Relaxed structures: Pnma Ca2Ge(001) on Pnma TlAgTe(100)

1 cell of Ca2Ge(001) on 1 of TlAgTe(100), with [010] along [010]; the film is strained by +2.8% and +1.1% in the plane and −1.1% along its normal. The learned potential PET-MAD placed the film on the substrate, for up to three pairs of terminations. DFT then relaxed up to 6 Å on each side of the interface, with the rest of the substrate held and the rest of the film rigid, and the same atoms of each slab alone.

The interface (12 Ag, 20 Ca, 10 Ge, 12 Te and 12 Tl atoms), relaxed in r2SCAN+rVV10:
66
Lattice="4.8758 0 0 0 7.8303 0 0 0 60.48" pbc="T T F"
Tl 1.226 1.157 6.512
Te 3.662 3.034 7.797
Ag 1.226 4.355 8.195
Te 1.216 6.974 9.073
Ag 3.654 0.621 9.23
Tl 1.224 2.476 10.708
Tl 3.657 5.265 10.75
Ag 1.219 7.191 12.114
Te 3.657 0.816 12.303
Te 1.219 4.731 13.438
Ag 3.657 3.276 13.626
Tl 1.219 1.366 14.942
Tl 3.657 6.464 15.16
Ag 1.219 4.554 16.477
Te 3.657 3.099 16.665
Te 1.219 7.014 17.8
Ag 3.657 0.639 17.988
Tl 1.219 2.549 19.305
Tl 3.657 5.281 19.522
Ag 1.219 7.191 20.839
Te 3.657 0.816 21.027
Te 1.219 4.731 22.162
Ag 3.657 3.276 22.351
Tl 1.219 1.366 23.667
Tl 3.657 6.464 23.885
Ag 1.219 4.554 25.201
Te 3.657 3.099 25.39
Te 1.219 7.014 26.525
Ag 3.657 0.639 26.713
Tl 1.227 2.545 28.086
Tl 3.658 5.496 28.126
Te 3.671 0.749 29.726
Ag 3.677 3.583 30.383
Te 1.238 4.92 31.111
Ag 1.236 0.11 31.282
Tl 3.684 1.842 32.628
Ca 3.682 6.22 32.951
Ge 1.248 0.289 33.957
Ca 1.246 3.477 33.968
Ca 3.687 1.146 35.581
Ge 3.684 4.298 35.686
Ca 1.249 6.291 36.309
Ca 1.252 2.585 37.682
Ge 3.687 0.414 38.371
Ca 3.689 5.145 38.585
Ca 1.25 7.541 39.953
Ge 1.251 4.439 40.169
Ca 3.689 2.291 40.841
Ca 3.692 6.208 42.145
Ge 1.254 0.521 42.822
Ca 1.252 3.621 43.035
Ca 3.691 1.226 44.407
Ge 3.689 4.329 44.619
Ca 1.252 6.475 45.297
Ca 1.248 2.559 46.598
Ge 3.687 0.414 47.274
Ca 3.689 5.145 47.488
Ca 1.25 7.541 48.856
Ge 1.251 4.439 49.072
Ca 3.692 2.328 49.732
Ca 3.692 6.214 51.032
Ge 1.248 0.443 51.823
Ca 1.252 3.481 51.889
Ge 3.686 4.377 53.345
Ca 3.686 1.403 53.405
Ca 1.25 6.004 53.975

The strained slab of Pnma Ca2Ge(001) alone (20 Ca and 10 Ge atoms), relaxed in r2SCAN+rVV10:
30
Lattice="4.8758 0 0 0 7.8303 0 0 0 33.6" pbc="T T F"
Ca 3.706 6.707 6.545
Ca 1.267 3.476 7.115
Ge 1.267 0.502 7.178
Ca 3.706 1.395 8.632
Ge 3.704 4.434 8.694
Ca 1.271 6.481 9.483
Ca 1.27 2.537 10.797
Ge 3.703 0.432 11.451
Ca 3.705 5.163 11.665
Ca 1.266 7.559 13.033
Ge 1.267 4.457 13.249
Ca 3.705 2.309 13.921
Ca 3.708 6.227 15.225
Ge 1.27 0.539 15.902
Ca 1.268 3.639 16.115
Ca 3.707 1.244 17.487
Ge 3.705 4.347 17.699
Ca 1.267 6.493 18.378
Ca 1.264 2.577 19.678
Ge 3.703 0.432 20.354
Ca 3.705 5.163 20.569
Ca 1.266 7.559 21.936
Ge 1.267 4.457 22.152
Ca 3.708 2.346 22.812
Ca 3.707 6.232 24.112
Ge 1.264 0.461 24.903
Ca 1.267 3.499 24.969
Ge 3.702 4.395 26.425
Ca 3.702 1.421 26.485
Ca 1.266 6.022 27.055

The interface (12 Ag, 20 Ca, 10 Ge, 12 Te and 12 Tl atoms), relaxed in r2SCAN+rVV10:
66
Lattice="4.8758 0 0 0 7.8303 0 0 0 60.48" pbc="T T F"
Tl 3.656 6.423 6.645
Te 3.659 3.125 7.624
Ag 1.222 4.344 8.125
Te 1.221 7.063 8.92
Ag 3.66 0.798 9.172
Tl 1.227 2.49 10.517
Tl 3.659 5.238 10.652
Ag 1.219 7.191 11.979
Te 3.657 0.816 12.167
Te 1.219 4.731 13.302
Ag 3.657 3.276 13.49
Tl 1.219 1.366 14.807
Tl 3.657 6.464 15.024
Ag 1.219 4.554 16.341
Te 3.657 3.099 16.529
Te 1.219 7.014 17.664
Ag 3.657 0.639 17.853
Tl 1.219 2.549 19.169
Tl 3.657 5.281 19.387
Ag 1.219 7.191 20.703
Te 3.657 0.816 20.892
Te 1.219 4.731 22.027
Ag 3.657 3.276 22.215
Tl 1.219 1.366 23.532
Tl 3.657 6.464 23.749
Ag 1.219 4.554 25.066
Te 3.657 3.099 25.254
Te 1.219 7.014 26.389
Ag 3.657 0.639 26.577
Tl 1.216 2.545 27.95
Tl 3.656 5.497 27.991
Te 3.649 0.748 29.59
Ag 3.649 3.583 30.248
Te 1.209 4.92 30.977
Ag 1.209 0.111 31.147
Tl 3.635 1.841 32.493
Ca 3.64 6.219 32.815
Ge 1.198 0.288 33.822
Ca 1.198 3.475 33.832
Ca 3.636 1.145 35.445
Ge 3.637 4.297 35.55
Ca 1.199 6.29 36.173
Ca 1.198 2.582 37.546
Ge 3.635 0.411 38.234
Ca 3.636 5.142 38.448
Ca 1.198 7.538 39.816
Ge 1.198 4.435 40.032
Ca 3.636 2.288 40.704
Ca 3.64 6.205 42.008
Ge 1.201 0.518 42.685
Ca 1.199 3.618 42.898
Ca 3.638 1.223 44.27
Ge 3.637 4.326 44.482
Ca 1.199 6.472 45.16
Ca 1.196 2.556 46.461
Ge 3.635 0.411 47.137
Ca 3.636 5.142 47.351
Ca 1.198 7.538 48.719
Ge 1.198 4.435 48.935
Ca 3.64 2.324 49.595
Ca 3.639 6.211 50.895
Ge 1.195 0.44 51.686
Ca 1.199 3.478 51.752
Ge 3.634 4.373 53.208
Ca 3.633 1.4 53.267
Ca 1.198 6.001 53.837
